Relaxed structures from a DFT study of these cases:
- a 2-atom Ti cluster on α-cristobalite SiO2(101) with 4.9 F per nm²
- a single Ti adatom on α-cristobalite SiO2(101) with 4.9 F per nm²
- a 3-atom Ti cluster on α-cristobalite SiO2(101) with 4.9 F per nm²
- a 4-atom Ti cluster on α-cristobalite SiO2(101) with 4.9 F per nm²
- a 5-atom Ti cluster on α-cristobalite SiO2(101) with 4.9 F per nm²
- a 6-atom Ti cluster on α-cristobalite SiO2(101) with 4.9 F per nm²

They can include metastable forms and reference structures, such as a clean host or a free molecule. Learned potentials proposed many of the starting structures, and made any amorphous part.

A slab (F8H8O56Si32Ti5, net moment 4 μB), relaxed in r2SCAN+rVV10 with the first 40 atoms held:
109
Lattice="12.8567 0 0 -2.0524 12.6918 0 0 0 26.7" pbc="T T F"
H 7.08 2.814 2
H 3.353 5.987 2
H -0.375 9.16 2
H 8.755 12.333 2
H 1.73 0.184 2.474
H 10.859 3.357 2.474
H 7.132 6.53 2.474
H 3.405 9.703 2.474
O 5.86 1.102 3.332
O 2.133 4.275 3.332
O 11.262 7.448 3.332
O 7.535 10.621 3.332
Si 6.589 2.542 3.355
Si 2.862 5.715 3.355
Si -0.866 8.888 3.355
Si 8.264 12.061 3.355
Si 2.254 0.294 3.843
O 9.267 0.518 3.774
Si 11.383 3.467 3.843
O 5.539 3.691 3.774
Si 7.656 6.64 3.843
O 1.812 6.864 3.774
Si 3.929 9.813 3.843
O 10.941 10.037 3.774
O 0 2.816 3.898
O 9.129 5.989 3.898
O 5.402 9.162 3.898
O 1.675 12.335 3.898
Si 5.232 0.017 4.345
O 2.383 1.84 4.29
Si 1.505 3.19 4.345
O 11.512 5.013 4.29
Si 10.634 6.363 4.345
O 7.785 8.186 4.29
Si 6.907 9.536 4.345
O 4.058 11.359 4.29
O 7.806 2.578 4.414
O 4.078 5.75 4.414
O 0.351 8.923 4.414
O 9.48 12.096 4.414
Si 9.105 1.719 4.848
Si 5.374 4.893 4.835
Si 1.646 8.064 4.84
Si 10.781 11.237 4.846
O 10.409 2.672 4.867
O 6.676 5.849 4.871
O 2.954 9.018 4.864
O -0.774 12.196 4.866
O 5.287 0.698 5.815
O 1.562 3.805 5.842
O 10.675 6.996 5.828
O 6.896 10.093 5.865
O 8.924 1.113 6.333
O 5.147 4.278 6.31
O 1.431 7.469 6.315
O 10.596 10.652 6.337
O 1.94 11.661 7.233
Si 4.74 0.389 7.295
Si 1.002 3.684 7.353
O 9.392 5.347 7.375
Si 10.185 6.761 7.355
Si 6.414 9.904 7.392
O 0.23 2.261 7.457
O 5.659 8.489 7.603
O 7.323 3.789 7.736
O 0.121 4.946 7.73
O 9.135 7.952 7.716
Si 9.539 1.302 7.82
O 3.648 1.497 7.752
Si 5.849 4.412 7.755
O 3.507 6.956 7.817
Si 2.052 7.683 7.785
Si -1.62 10.852 7.811
O 5.375 11.084 7.753
O 11.017 0.654 7.908
O -0.149 10.187 7.88
O 2.322 9.252 8.1
O 9.677 2.852 8.218
O 5.928 5.961 8.208
Si 1.376 10.54 8.239
O -1.47 12.425 8.165
Si 12.518 1.046 8.341
Si 8.792 4.188 8.297
O 5.937 0.437 8.373
O 2.278 3.653 8.403
O 11.367 6.808 8.415
Si 4.987 7.25 8.355
O 7.675 10.011 8.388
Si 3.572 2.751 8.737
O 8.551 0.546 8.848
O 4.936 3.578 8.796
Si 8.978 9.142 8.787
Si 5.199 12.295 8.802
O 1 7.158 8.871
O 10.267 10.107 8.859
Si -0.252 5.901 9.065
F 11.343 4.449 9.722
F 1.466 11.097 9.712
F 8.604 4.676 9.783
F 12.566 1.473 9.859
F 4.896 7.536 9.939
F 3.26 2.316 10.245
F 8.748 8.55 10.225
F 4.973 11.72 10.244
Ti 2.017 4.334 10.863
Ti 1.2 6.827 10.959
Ti -0.5 4.938 11.356
Ti 3.536 6.281 11.513
Ti 1.635 5.336 13.062

A slab (F8H8O56Si32Ti5, net moment 2 μB), relaxed in r2SCAN+rVV10 with the first 40 atoms held:
109
Lattice="12.8567 0 0 -2.0524 12.6918 0 0 0 26.7" pbc="T T F"
H 7.08 2.814 2
H 3.353 5.987 2
H -0.375 9.16 2
H 8.755 12.333 2
H 1.73 0.184 2.474
H 10.859 3.357 2.474
H 7.132 6.53 2.474
H 3.405 9.703 2.474
O 5.86 1.102 3.332
O 2.133 4.275 3.332
O 11.262 7.448 3.332
O 7.535 10.621 3.332
Si 6.589 2.542 3.355
Si 2.862 5.715 3.355
Si -0.866 8.888 3.355
Si 8.264 12.061 3.355
Si 2.254 0.294 3.843
O 9.267 0.518 3.774
Si 11.383 3.467 3.843
O 5.539 3.691 3.774
Si 7.656 6.64 3.843
O 1.812 6.864 3.774
Si 3.929 9.813 3.843
O 10.941 10.037 3.774
O 0 2.816 3.898
O 9.129 5.989 3.898
O 5.402 9.162 3.898
O 1.675 12.335 3.898
Si 5.232 0.017 4.345
O 2.383 1.84 4.29
Si 1.505 3.19 4.345
O 11.512 5.013 4.29
Si 10.634 6.363 4.345
O 7.785 8.186 4.29
Si 6.907 9.536 4.345
O 4.058 11.359 4.29
O 7.806 2.578 4.414
O 4.078 5.75 4.414
O 0.351 8.923 4.414
O 9.48 12.096 4.414
Si 9.104 1.718 4.847
Si 5.374 4.894 4.837
Si 1.646 8.062 4.85
Si 10.779 11.238 4.845
O 10.409 2.671 4.868
O 6.68 5.845 4.869
O 2.952 9.018 4.865
O -0.774 12.195 4.867
O 5.282 0.671 5.826
O 1.572 3.798 5.845
O 10.66 6.985 5.831
O 6.936 10.159 5.838
O 8.907 1.106 6.327
O 5.134 4.303 6.319
O 1.431 7.474 6.334
O 10.587 10.657 6.337
O 1.901 11.627 7.238
Si 4.719 0.349 7.296
Si 0.982 3.648 7.341
O 5.674 8.424 7.333
Si 6.393 9.869 7.328
O 0.21 2.224 7.404
O 9.414 5.328 7.422
Si 10.186 6.751 7.361
O 3.643 1.482 7.733
O 7.3 3.813 7.736
O 0.071 4.891 7.712
O 9.125 7.928 7.726
O 5.32 11.007 7.735
Si 9.496 1.27 7.824
Si 5.826 4.439 7.771
O 3.525 6.971 7.847
Si 2.054 7.648 7.814
Si -1.663 10.845 7.825
O 10.985 0.644 7.911
O -0.198 10.172 7.919
O 2.249 9.219 8.177
O -1.505 12.415 8.195
Si 12.487 1.04 8.323
O 9.603 2.809 8.259
Si 8.767 4.178 8.327
O 5.912 5.973 8.255
Si 5.026 7.314 8.303
Si 1.329 10.527 8.267
O 5.907 0.374 8.385
O 2.23 3.603 8.428
O 11.409 6.848 8.379
O 7.603 9.938 8.392
Si 3.557 2.729 8.725
O 8.523 0.462 8.824
O 4.899 3.587 8.792
Si 8.933 9.115 8.793
Si 5.168 12.216 8.791
O 1.081 6.996 8.915
O 10.197 10.112 8.853
Si -0.294 5.851 9.039
F 11.149 4.489 9.584
F 1.423 11.125 9.724
F 12.544 1.533 9.826
F 8.529 4.655 9.812
F 5.058 7.872 9.78
F 3.253 2.242 10.223
F 8.732 8.524 10.235
F 4.955 11.643 10.236
Ti 1.895 4.061 10.944
Ti 1.254 6.51 10.992
Ti -0.724 4.771 11.29
Ti 3.376 5.686 12.095
Ti 1.203 5.118 13.142

A slab (F8H8O56Si32Ti5, net moment 6 μB), relaxed in r2SCAN+rVV10 with the first 40 atoms held:
109
Lattice="12.8567 0 0 -2.0524 12.6918 0 0 0 26.7" pbc="T T F"
H 7.08 2.814 2
H 3.353 5.987 2
H -0.375 9.16 2
H 8.755 12.333 2
H 1.73 0.184 2.474
H 10.859 3.357 2.474
H 7.132 6.53 2.474
H 3.405 9.703 2.474
O 5.86 1.102 3.332
O 2.133 4.275 3.332
O 11.262 7.448 3.332
O 7.535 10.621 3.332
Si 6.589 2.542 3.355
Si 2.862 5.715 3.355
Si -0.866 8.888 3.355
Si 8.264 12.061 3.355
Si 2.254 0.294 3.843
O 9.267 0.518 3.774
Si 11.383 3.467 3.843
O 5.539 3.691 3.774
Si 7.656 6.64 3.843
O 1.812 6.864 3.774
Si 3.929 9.813 3.843
O 10.941 10.037 3.774
O 0 2.816 3.898
O 9.129 5.989 3.898
O 5.402 9.162 3.898
O 1.675 12.335 3.898
Si 5.232 0.017 4.345
O 2.383 1.84 4.29
Si 1.505 3.19 4.345
O 11.512 5.013 4.29
Si 10.634 6.363 4.345
O 7.785 8.186 4.29
Si 6.907 9.536 4.345
O 4.058 11.359 4.29
O 7.806 2.578 4.414
O 4.078 5.75 4.414
O 0.351 8.923 4.414
O 9.48 12.096 4.414
Si 9.104 1.723 4.834
Si 1.646 8.067 4.84
Si 10.777 11.235 4.841
O 10.411 2.672 4.868
Si 5.378 4.891 4.851
O 6.68 5.845 4.865
O 2.952 9.018 4.865
O -0.779 12.198 4.863
O 5.276 0.653 5.837
O 10.692 6.998 5.831
O 6.966 10.131 5.844
O 1.493 3.782 5.854
O 8.883 1.145 6.321
O 5.202 4.29 6.34
O 1.417 7.476 6.321
O 10.566 10.613 6.303
Si 4.681 0.391 7.312
O 9.327 5.387 7.325
Si 10.041 6.847 7.302
O 1.87 11.664 7.283
Si 0.973 3.583 7.364
O 5.611 8.548 7.443
Si 6.431 9.938 7.354
O 0.21 2.172 7.519
O 9.031 8.038 7.612
O 5.381 11.158 7.626
O 3.652 1.569 7.709
O -0.064 4.768 7.746
Si 9.507 1.349 7.793
Si 5.777 4.484 7.843
O 3.526 6.985 7.809
Si 2.073 7.664 7.786
O -0.194 10.127 7.842
Si -1.685 10.758 7.789
O 10.957 0.652 7.863
O 7.262 3.854 7.97
O -1.518 12.343 8.146
O 9.683 2.909 8.173
O 5.868 6.031 8.25
O 2.228 9.22 8.186
Si 12.461 0.933 8.337
Si 8.784 4.241 8.304
Si 1.297 10.529 8.274
O 5.863 0.394 8.428
O 2.213 3.653 8.393
O 11.264 6.828 8.417
Si 5.004 7.38 8.365
O 7.6 10.066 8.465
Si 5.186 12.314 8.715
O 8.486 0.631 8.817
Si 3.498 2.762 8.788
Si -0.239 6.005 8.754
O 1.065 6.928 8.821
O 10.222 10.006 8.818
O 4.812 3.679 8.852
Si 8.789 8.887 9.06
F 7.326 7.8 9.554
F 1.342 11.098 9.739
F 8.942 4.763 9.791
F 4.767 7.854 9.848
F 12.453 1.325 9.9
F 3.255 2.149 10.212
F -0.513 5.475 10.23
F 5.178 11.623 10.155
Ti 7.565 10.758 10.661
Ti 10.386 7.301 10.833
Ti 10.083 10.088 10.911
Ti 8.275 8.3 11.378
Ti 9.625 12.513 11.59

A slab (F8H8O56Si32Ti5, net moment 2 μB), relaxed in r2SCAN+rVV10 with the first 40 atoms held:
109
Lattice="12.8567 0 0 -2.0524 12.6918 0 0 0 26.7" pbc="T T F"
H 7.08 2.814 2
H 3.353 5.987 2
H -0.375 9.16 2
H 8.755 12.333 2
H 1.73 0.184 2.474
H 10.859 3.357 2.474
H 7.132 6.53 2.474
H 3.405 9.703 2.474
O 5.86 1.102 3.332
O 2.133 4.275 3.332
O 11.262 7.448 3.332
O 7.535 10.621 3.332
Si 6.589 2.542 3.355
Si 2.862 5.715 3.355
Si -0.866 8.888 3.355
Si 8.264 12.061 3.355
Si 2.254 0.294 3.843
O 9.267 0.518 3.774
Si 11.383 3.467 3.843
O 5.539 3.691 3.774
Si 7.656 6.64 3.843
O 1.812 6.864 3.774
Si 3.929 9.813 3.843
O 10.941 10.037 3.774
O 0 2.816 3.898
O 9.129 5.989 3.898
O 5.402 9.162 3.898
O 1.675 12.335 3.898
Si 5.232 0.017 4.345
O 2.383 1.84 4.29
Si 1.505 3.19 4.345
O 11.512 5.013 4.29
Si 10.634 6.363 4.345
O 7.785 8.186 4.29
Si 6.907 9.536 4.345
O 4.058 11.359 4.29
O 7.806 2.578 4.414
O 4.078 5.75 4.414
O 0.351 8.923 4.414
O 9.48 12.096 4.414
Si 9.104 1.723 4.836
Si 5.377 4.893 4.85
Si 1.647 8.065 4.843
Si 10.775 11.233 4.843
O 10.411 2.671 4.869
O 6.68 5.846 4.866
O 2.951 9.021 4.865
O -0.778 12.194 4.865
O 5.29 0.655 5.836
O 1.533 3.799 5.841
O 10.642 7.004 5.828
O 6.975 10.152 5.831
O 8.895 1.143 6.329
O 5.191 4.301 6.342
O 1.438 7.47 6.326
O 10.563 10.617 6.313
Si 4.765 0.37 7.332
Si 6.503 9.898 7.35
O 2.016 11.614 7.332
Si 1.053 3.572 7.361
O 9.471 5.342 7.443
Si 10.155 6.815 7.363
O 5.768 8.468 7.438
O 0.343 2.129 7.481
O 3.617 6.975 7.72
O -0.114 10.117 7.729
O 5.392 11.047 7.68
O 11.053 0.65 7.771
Si 9.579 1.302 7.78
O 3.708 1.501 7.774
O 7.33 3.826 7.832
Si 5.841 4.448 7.819
O 0 4.714 7.774
Si 2.14 7.608 7.777
O 9.135 7.964 7.797
Si -1.608 10.74 7.766
O 9.705 2.84 8.241
O 2.278 9.16 8.213
O -1.44 12.315 8.151
Si 12.546 0.917 8.292
Si 8.818 4.188 8.336
O 5.936 5.979 8.295
O 11.46 6.859 8.325
Si 5.074 7.334 8.339
Si 1.359 10.474 8.255
O 5.994 0.413 8.4
O 2.321 3.647 8.358
O 7.721 10.084 8.393
Si 5.26 12.255 8.72
O 8.645 0.467 8.81
Si 3.574 2.74 8.802
O 4.92 3.609 8.846
Si -0.151 5.965 8.787
O 1.207 6.829 8.837
O 10.378 9.963 8.858
Si 8.877 9.001 9.087
F 7.408 7.864 9.702
F 1.293 11.008 9.737
F 12.48 1.346 9.846
F 8.782 4.643 9.843
F 4.801 7.834 9.807
F 3.305 2.183 10.244
F -0.409 5.41 10.234
F 5.223 11.623 10.185
Ti 7.695 11.112 10.681
Ti 10.105 10.204 10.986
Ti 8.217 8.527 11.451
Ti 9.53 12.597 11.511
Ti 8.568 10.864 13.008

A slab (F8H8O56Si32Ti5, net moment 2 μB), relaxed in r2SCAN+rVV10 with the first 40 atoms held:
109
Lattice="12.8567 0 0 -2.0524 12.6918 0 0 0 26.7" pbc="T T F"
H 7.08 2.814 2
H 3.353 5.987 2
H -0.375 9.16 2
H 8.755 12.333 2
H 1.73 0.184 2.474
H 10.859 3.357 2.474
H 7.132 6.53 2.474
H 3.405 9.703 2.474
O 5.86 1.102 3.332
O 2.133 4.275 3.332
O 11.262 7.448 3.332
O 7.535 10.621 3.332
Si 6.589 2.542 3.355
Si 2.862 5.715 3.355
Si -0.866 8.888 3.355
Si 8.264 12.061 3.355
Si 2.254 0.294 3.843
O 9.267 0.518 3.774
Si 11.383 3.467 3.843
O 5.539 3.691 3.774
Si 7.656 6.64 3.843
O 1.812 6.864 3.774
Si 3.929 9.813 3.843
O 10.941 10.037 3.774
O 0 2.816 3.898
O 9.129 5.989 3.898
O 5.402 9.162 3.898
O 1.675 12.335 3.898
Si 5.232 0.017 4.345
O 2.383 1.84 4.29
Si 1.505 3.19 4.345
O 11.512 5.013 4.29
Si 10.634 6.363 4.345
O 7.785 8.186 4.29
Si 6.907 9.536 4.345
O 4.058 11.359 4.29
O 7.806 2.578 4.414
O 4.078 5.75 4.414
O 0.351 8.923 4.414
O 9.48 12.096 4.414
Si 9.105 1.724 4.838
Si 5.373 4.895 4.843
O 10.409 2.677 4.862
O 6.684 5.839 4.869
Si 1.652 8.06 4.851
O 2.948 9.025 4.864
Si 10.775 11.238 4.85
O -0.775 12.19 4.863
O 1.54 3.831 5.829
O 10.605 6.985 5.839
O 7.042 10.161 5.831
O 5.257 0.61 5.856
O 8.903 1.131 6.316
O 5.123 4.308 6.326
O 1.482 7.435 6.33
O 10.551 10.661 6.338
O 5.672 8.445 7.222
Si 4.638 0.361 7.325
O 0.137 2.197 7.298
Si 0.942 3.595 7.305
Si 10.077 6.839 7.348
Si 6.371 9.909 7.271
O 1.707 11.699 7.301
O 5.393 11.181 7.535
O 9.121 5.531 7.557
O 3.679 1.599 7.713
O -0.073 4.785 7.693
Si 9.461 1.413 7.805
O 7.218 3.751 7.841
Si 5.764 4.434 7.798
Si 2.055 7.674 7.831
O 9.058 8.051 7.778
Si 11.052 10.885 7.86
O 10.903 0.697 7.976
O 3.545 7.108 8.015
O -0.364 10.179 8.036
O 9.649 2.977 8.131
O 2.045 9.246 8.158
O -1.582 12.455 8.192
Si 12.424 1.083 8.31
O 5.89 6 8.278
O 11.349 6.869 8.332
Si 1.168 10.566 8.317
O 2.137 3.595 8.395
O 5.804 0.282 8.45
Si 5.014 7.627 8.536
Si 8.652 4.218 8.593
O 7.392 9.948 8.556
Si 5.184 12.283 8.689
O 8.403 0.69 8.797
Si 3.462 2.774 8.79
Si -0.24 5.981 8.76
O 4.746 3.749 8.863
O 1.079 6.886 8.856
O 9.985 10.264 8.879
Ti 7.796 6.736 9.012
Si 8.81 9.145 9.117
F 4.473 9.277 9.229
F 12.529 1.657 9.776
F 1.326 11.121 9.785
F 5.212 11.568 10.118
F 3.264 2.17 10.225
F -0.516 5.376 10.188
Ti 6.141 9.02 10.368
Ti 5.968 6.278 10.575
Ti 8.338 5.124 10.994
Ti 8.29 7.877 11.272
F 6.547 4.686 11.678
F 7.192 9.415 12.006

A slab (F8H8O56Si32Ti5), relaxed in PBEsol with the first 40 atoms held:
109
Lattice="12.8567 0 0 -2.0524 12.6918 0 0 0 26.7" pbc="T T F"
H 7.08 2.814 2
H 3.353 5.987 2
H -0.375 9.16 2
H 8.755 12.333 2
H 1.73 0.184 2.474
H 10.859 3.357 2.474
H 7.132 6.53 2.474
H 3.405 9.703 2.474
O 5.86 1.102 3.332
O 2.133 4.275 3.332
O 11.262 7.448 3.332
O 7.535 10.621 3.332
Si 6.589 2.542 3.355
Si 2.862 5.715 3.355
Si -0.866 8.888 3.355
Si 8.264 12.061 3.355
Si 2.254 0.294 3.843
O 9.267 0.518 3.774
Si 11.383 3.467 3.843
O 5.539 3.691 3.774
Si 7.656 6.64 3.843
O 1.812 6.864 3.774
Si 3.929 9.813 3.843
O 10.941 10.037 3.774
O 0 2.816 3.898
O 9.129 5.989 3.898
O 5.402 9.162 3.898
O 1.675 12.335 3.898
Si 5.232 0.017 4.345
O 2.383 1.84 4.29
Si 1.505 3.19 4.345
O 11.512 5.013 4.29
Si 10.634 6.363 4.345
O 7.785 8.186 4.29
Si 6.907 9.536 4.345
O 4.058 11.359 4.29
O 7.806 2.578 4.414
O 4.078 5.75 4.414
O 0.351 8.923 4.414
O 9.48 12.096 4.414
Si 9.11 1.722 4.849
O 10.416 2.678 4.884
Si 5.378 4.89 4.857
O 6.685 5.847 4.883
Si 1.649 8.064 4.857
O 2.959 9.02 4.882
Si 10.778 11.233 4.861
O -0.769 12.191 4.88
O 1.544 3.827 5.84
O 10.66 6.983 5.843
O 5.271 0.625 5.859
O 6.974 10.135 5.855
O 8.915 1.137 6.348
O 5.169 4.282 6.345
O 10.551 10.646 6.35
O 1.424 7.488 6.354
Si 4.688 0.357 7.346
O 0.226 2.145 7.347
Si 0.988 3.573 7.339
O 1.887 11.616 7.349
Si 10.115 6.852 7.369
O 5.637 8.497 7.418
Si 6.42 9.912 7.358
O 9.296 5.444 7.466
O 9.213 8.131 7.723
O 5.359 11.123 7.654
Si 9.537 1.363 7.83
O 3.644 1.522 7.751
Si 5.775 4.448 7.844
O -0.057 4.735 7.751
Si 2.058 7.636 7.843
Si -1.702 10.811 7.846
O 7.258 3.803 7.922
O 3.532 6.978 7.863
O -0.232 10.113 7.906
O 10.986 0.657 7.961
O 9.691 2.927 8.21
O -1.478 12.386 8.212
Si 12.516 1.013 8.347
O 5.887 5.996 8.281
O 2.199 9.189 8.293
Si 1.267 10.504 8.347
O 2.204 3.608 8.411
Si 8.749 4.239 8.376
O 11.364 6.822 8.406
Si 5.023 7.349 8.372
O 5.883 0.393 8.461
O 7.555 10.035 8.515
Si 5.207 12.303 8.736
Si 3.494 2.729 8.824
Si -0.218 5.938 8.826
O 8.521 0.608 8.855
O 4.818 3.648 8.875
O 1.111 6.853 8.892
O 10.179 10.163 8.953
Si 8.801 8.978 9.109
F 7.618 7.586 9.55
F 12.595 1.539 9.838
F 1.282 11.079 9.823
F 8.764 4.654 9.902
F 4.916 7.865 9.869
F 5.192 11.608 10.196
F 3.274 2.139 10.269
F -0.443 5.341 10.27
Ti 7.352 10.648 10.819
Ti 9.862 10.155 11.067
Ti 8.069 8.308 11.43
Ti 10.163 8.386 12.857
Ti 8.43 10.125 13.151

A slab (F8H8O56Si32Ti5), relaxed in rev-vdW-DF2 with the first 40 atoms held:
109
Lattice="12.8567 0 0 -2.0524 12.6918 0 0 0 26.7" pbc="T T F"
H 7.08 2.814 2
H 3.353 5.987 2
H -0.375 9.16 2
H 8.755 12.333 2
H 1.73 0.184 2.474
H 10.859 3.357 2.474
H 7.132 6.53 2.474
H 3.405 9.703 2.474
O 5.86 1.102 3.332
O 2.133 4.275 3.332
O 11.262 7.448 3.332
O 7.535 10.621 3.332
Si 6.589 2.542 3.355
Si 2.862 5.715 3.355
Si -0.866 8.888 3.355
Si 8.264 12.061 3.355
Si 2.254 0.294 3.843
O 9.267 0.518 3.774
Si 11.383 3.467 3.843
O 5.539 3.691 3.774
Si 7.656 6.64 3.843
O 1.812 6.864 3.774
Si 3.929 9.813 3.843
O 10.941 10.037 3.774
O 0 2.816 3.898
O 9.129 5.989 3.898
O 5.402 9.162 3.898
O 1.675 12.335 3.898
Si 5.232 0.017 4.345
O 2.383 1.84 4.29
Si 1.505 3.19 4.345
O 11.512 5.013 4.29
Si 10.634 6.363 4.345
O 7.785 8.186 4.29
Si 6.907 9.536 4.345
O 4.058 11.359 4.29
O 7.806 2.578 4.414
O 4.078 5.75 4.414
O 0.351 8.923 4.414
O 9.48 12.096 4.414
Si 9.108 1.719 4.856
O 10.417 2.676 4.893
Si 5.376 4.887 4.865
O 6.686 5.846 4.894
Si 1.646 8.061 4.864
O 2.961 9.018 4.892
Si 10.777 11.231 4.866
O -0.767 12.191 4.89
O 1.545 3.842 5.837
O 10.664 6.992 5.842
O 5.27 0.637 5.858
O 6.98 10.146 5.856
O 5.158 4.26 6.348
O 8.902 1.121 6.351
O 1.402 7.47 6.356
O 10.544 10.633 6.352
Si 4.669 0.354 7.339
O 0.215 2.141 7.316
Si 0.97 3.579 7.33
O 1.877 11.604 7.322
O 9.298 5.426 7.446
Si 10.101 6.85 7.362
O 5.632 8.467 7.371
Si 6.404 9.896 7.351
O 3.612 1.513 7.745
O -0.086 4.736 7.741
O 9.182 8.123 7.71
O 5.33 11.1 7.654
Si 9.533 1.335 7.834
Si 5.769 4.422 7.849
O 3.521 6.942 7.844
Si 2.049 7.614 7.843
Si -1.701 10.801 7.847
O 10.988 0.626 7.949
O 7.259 3.779 7.92
O -0.233 10.088 7.911
O 9.697 2.903 8.215
O -1.46 12.382 8.201
Si 12.519 1.005 8.326
O 5.882 5.975 8.278
Si 5.015 7.33 8.344
O 2.209 9.173 8.281
Si 1.273 10.49 8.334
O 2.181 3.61 8.415
Si 8.755 4.221 8.368
O 11.343 6.832 8.416
O 5.862 0.386 8.464
O 7.518 9.998 8.537
Si 5.183 12.283 8.741
Si 3.468 2.718 8.828
Si -0.243 5.933 8.831
O 8.511 0.577 8.858
O 4.806 3.623 8.881
O 1.098 6.839 8.901
O 10.164 10.173 8.953
Si 8.801 8.97 9.11
F 7.624 7.522 9.575
F 12.595 1.549 9.816
F 4.907 7.889 9.831
F 1.302 11.081 9.81
F 8.771 4.653 9.896
F 5.158 11.582 10.203
F 3.237 2.116 10.272
F -0.476 5.317 10.272
Ti 7.326 10.591 10.886
Ti 9.858 10.137 11.098
Ti 8.129 8.226 11.448
Ti 10.26 8.356 12.857
Ti 8.45 10.035 13.217

A slab (F8H8O56Si32Ti5), relaxed in PBEsol with the first 40 atoms held:
109
Lattice="12.8567 0 0 -2.0524 12.6918 0 0 0 26.7" pbc="T T F"
H 7.08 2.814 2
H 3.353 5.987 2
H -0.375 9.16 2
H 8.755 12.333 2
H 1.73 0.184 2.474
H 10.859 3.357 2.474
H 7.132 6.53 2.474
H 3.405 9.703 2.474
O 5.86 1.102 3.332
O 2.133 4.275 3.332
O 11.262 7.448 3.332
O 7.535 10.621 3.332
Si 6.589 2.542 3.355
Si 2.862 5.715 3.355
Si -0.866 8.888 3.355
Si 8.264 12.061 3.355
Si 2.254 0.294 3.843
O 9.267 0.518 3.774
Si 11.383 3.467 3.843
O 5.539 3.691 3.774
Si 7.656 6.64 3.843
O 1.812 6.864 3.774
Si 3.929 9.813 3.843
O 10.941 10.037 3.774
O 0 2.816 3.898
O 9.129 5.989 3.898
O 5.402 9.162 3.898
O 1.675 12.335 3.898
Si 5.232 0.017 4.345
O 2.383 1.84 4.29
Si 1.505 3.19 4.345
O 11.512 5.013 4.29
Si 10.634 6.363 4.345
O 7.785 8.186 4.29
Si 6.907 9.536 4.345
O 4.058 11.359 4.29
O 7.806 2.578 4.414
O 4.078 5.75 4.414
O 0.351 8.923 4.414
O 9.48 12.096 4.414
Si 9.108 1.723 4.847
O 10.418 2.674 4.885
Si 5.38 4.891 4.861
O 6.686 5.848 4.883
Si 1.65 8.064 4.856
O 2.958 9.023 4.882
Si 10.778 11.233 4.855
O -0.771 12.195 4.882
O 5.289 0.646 5.85
O 10.638 7.003 5.84
O 6.975 10.143 5.846
O 1.522 3.777 5.86
O 8.9 1.143 6.347
O 1.44 7.474 6.349
O 10.562 10.623 6.335
O 5.193 4.3 6.361
Si 4.754 0.377 7.354
Si 1.049 3.577 7.394
Si 10.154 6.827 7.385
Si 6.503 9.915 7.377
O 1.982 11.626 7.365
O 9.457 5.358 7.476
O 5.755 8.486 7.488
O 0.324 2.142 7.57
O 5.4 11.083 7.695
O 11.043 0.631 7.825
Si 9.578 1.321 7.808
O 3.7 1.527 7.781
Si 5.846 4.454 7.845
O -0.002 4.738 7.786
O 3.616 6.972 7.77
Si 2.138 7.622 7.811
O 9.136 7.984 7.828
O -0.127 10.1 7.78
Si -1.616 10.752 7.8
O 7.335 3.813 7.867
O -1.427 12.327 8.196
O 9.74 2.864 8.256
O 5.958 5.991 8.318
O 2.291 9.177 8.252
Si 1.347 10.482 8.307
O 5.97 0.42 8.444
Si 12.531 0.915 8.375
O 2.325 3.681 8.389
Si 8.821 4.196 8.38
O 11.457 6.882 8.36
Si 5.074 7.338 8.389
O 7.72 10.101 8.435
Si 3.573 2.755 8.833
Si -0.152 5.977 8.82
Si 5.257 12.28 8.757
O 8.616 0.532 8.855
O 4.926 3.626 8.891
O 1.206 6.852 8.887
O 10.356 9.987 8.902
Si 8.86 8.993 9.143
F 7.478 7.825 9.766
F 1.287 11.007 9.801
F 12.453 1.318 9.943
F 8.789 4.629 9.9
F 4.826 7.812 9.879
F 5.231 11.637 10.23
F 3.301 2.188 10.28
F -0.413 5.414 10.273
Ti 7.669 11.056 10.694
Ti 10.118 10.254 10.977
Ti 8.078 8.748 11.488
Ti 9.515 12.557 11.612
Ti 8.645 10.726 13.022
